Relaxed structures: Bi(0001) on TiN(001) (rock salt structure)

The metal film is strained to fit the substrate, and the learned potential PET-MAD placed it. DFT then relaxed the substrate's upper half and the film's two nearest planes, with the rest of the film rigid.

The substrate's slab alone (48 N and 48 Ti atoms), relaxed in r2SCAN+rVV10:
96
Lattice="-8.9629 0 0 -2.9876 -11.9505 0 0 0 30.3487" pbc="T T F"
N -8.963 -8.963 5.5
N -5.976 -8.963 5.5
N -2.988 -8.963 5.5
N -8.963 -5.976 5.5
N -5.976 -5.976 5.5
N -2.988 -5.976 5.5
N -8.963 -2.988 5.5
N -5.976 -2.988 5.5
N -2.988 -2.988 5.5
N -5.976 0 5.5
N -2.988 0 5.5
N 0 0 5.5
Ti -10.457 -10.457 5.66
Ti -7.469 -10.457 5.66
Ti -4.482 -10.457 5.66
Ti -10.457 -7.47 5.66
Ti -7.469 -7.47 5.66
Ti -4.482 -7.47 5.66
Ti -7.469 -4.482 5.66
Ti -4.482 -4.482 5.66
Ti -1.494 -4.482 5.66
Ti -7.469 -1.494 5.66
Ti -4.482 -1.494 5.66
Ti -1.494 -1.494 5.66
N -10.457 -10.457 7.657
N -7.469 -10.457 7.657
N -4.482 -10.457 7.657
Ti -8.963 -8.963 7.657
Ti -5.975 -8.963 7.657
Ti -2.988 -8.963 7.657
N -10.457 -7.469 7.657
N -7.469 -7.469 7.657
N -4.482 -7.469 7.657
Ti -8.963 -5.975 7.657
Ti -5.975 -5.975 7.657
Ti -2.988 -5.975 7.657
N -7.469 -4.481 7.657
N -4.482 -4.481 7.657
N -1.494 -4.481 7.657
Ti -8.963 -2.988 7.657
Ti -5.975 -2.988 7.657
Ti -2.988 -2.988 7.657
N -7.469 -1.494 7.657
N -4.481 -1.494 7.657
N -1.494 -1.494 7.657
Ti -5.975 0 7.657
Ti -2.988 0 7.657
Ti 0 0 7.657
Ti -10.456 -10.457 9.754
Ti -7.469 -10.457 9.754
Ti -4.481 -10.457 9.754
N -8.963 -8.963 9.786
N -5.975 -8.963 9.786
N -2.987 -8.963 9.786
Ti -10.456 -7.469 9.754
Ti -7.469 -7.469 9.754
Ti -4.481 -7.469 9.754
N -8.963 -5.975 9.786
N -5.975 -5.975 9.786
N -2.987 -5.975 9.786
Ti -7.469 -4.481 9.754
Ti -4.481 -4.481 9.754
Ti -1.493 -4.481 9.754
N -8.963 -2.988 9.786
N -5.975 -2.988 9.786
N -2.987 -2.988 9.786
Ti -7.469 -1.494 9.754
Ti -4.481 -1.494 9.754
Ti -1.493 -1.494 9.754
N -5.975 0 9.786
N -2.987 0 9.786
N 0 0 9.786
Ti -8.962 -8.963 11.774
Ti -5.975 -8.963 11.774
Ti -2.987 -8.963 11.774
Ti -8.962 -5.975 11.774
Ti -5.975 -5.975 11.774
Ti -2.987 -5.975 11.774
Ti -8.962 -2.987 11.774
Ti -5.975 -2.987 11.774
Ti -2.987 -2.987 11.774
Ti -5.975 0 11.774
Ti -2.987 0 11.774
Ti 0.001 0 11.774
N -10.456 -10.457 11.929
N -7.469 -10.457 11.929
N -4.481 -10.457 11.929
N -10.456 -7.469 11.929
N -7.469 -7.469 11.929
N -4.481 -7.469 11.929
N -7.469 -4.481 11.929
N -4.481 -4.481 11.929
N -1.493 -4.481 11.929
N -7.469 -1.494 11.929
N -4.481 -1.494 11.929
N -1.493 -1.494 11.929

The strained film alone (36 Bi atoms), relaxed in r2SCAN+rVV10:
36
Lattice="-8.9629 0 0 -2.9876 -11.9505 0 0 0 30.3487" pbc="T T F"
Bi -7.893 -9.418 14.143
Bi -3.412 -9.418 14.144
Bi -9.885 -5.434 14.144
Bi -5.404 -5.434 14.144
Bi -7.395 -1.45 14.144
Bi -2.914 -1.45 14.144
Bi -10.171 -10.768 15.747
Bi -5.689 -10.768 15.747
Bi -7.681 -6.784 15.747
Bi -3.199 -6.784 15.747
Bi -5.191 -2.801 15.747
Bi -0.71 -2.801 15.747
Bi -9.877 -8.165 18.225
Bi -5.396 -8.165 18.225
Bi -7.388 -4.181 18.225
Bi -2.906 -4.181 18.225
Bi -4.898 -0.198 18.225
Bi -0.417 -0.198 18.225
Bi -7.72 -9.492 19.837
Bi -3.238 -9.492 19.837
Bi -9.711 -5.509 19.837
Bi -5.23 -5.509 19.837
Bi -7.222 -1.525 19.837
Bi -2.74 -1.525 19.837
Bi -10.043 -10.82 22.236
Bi -5.562 -10.82 22.236
Bi -7.554 -6.837 22.236
Bi -3.072 -6.837 22.236
Bi -9.546 -2.853 22.236
Bi -5.064 -2.853 22.236
Bi -9.877 -8.165 23.849
Bi -5.396 -8.165 23.849
Bi -7.388 -4.181 23.849
Bi -2.906 -4.181 23.849
Bi -4.898 -0.198 23.849
Bi -0.417 -0.198 23.849
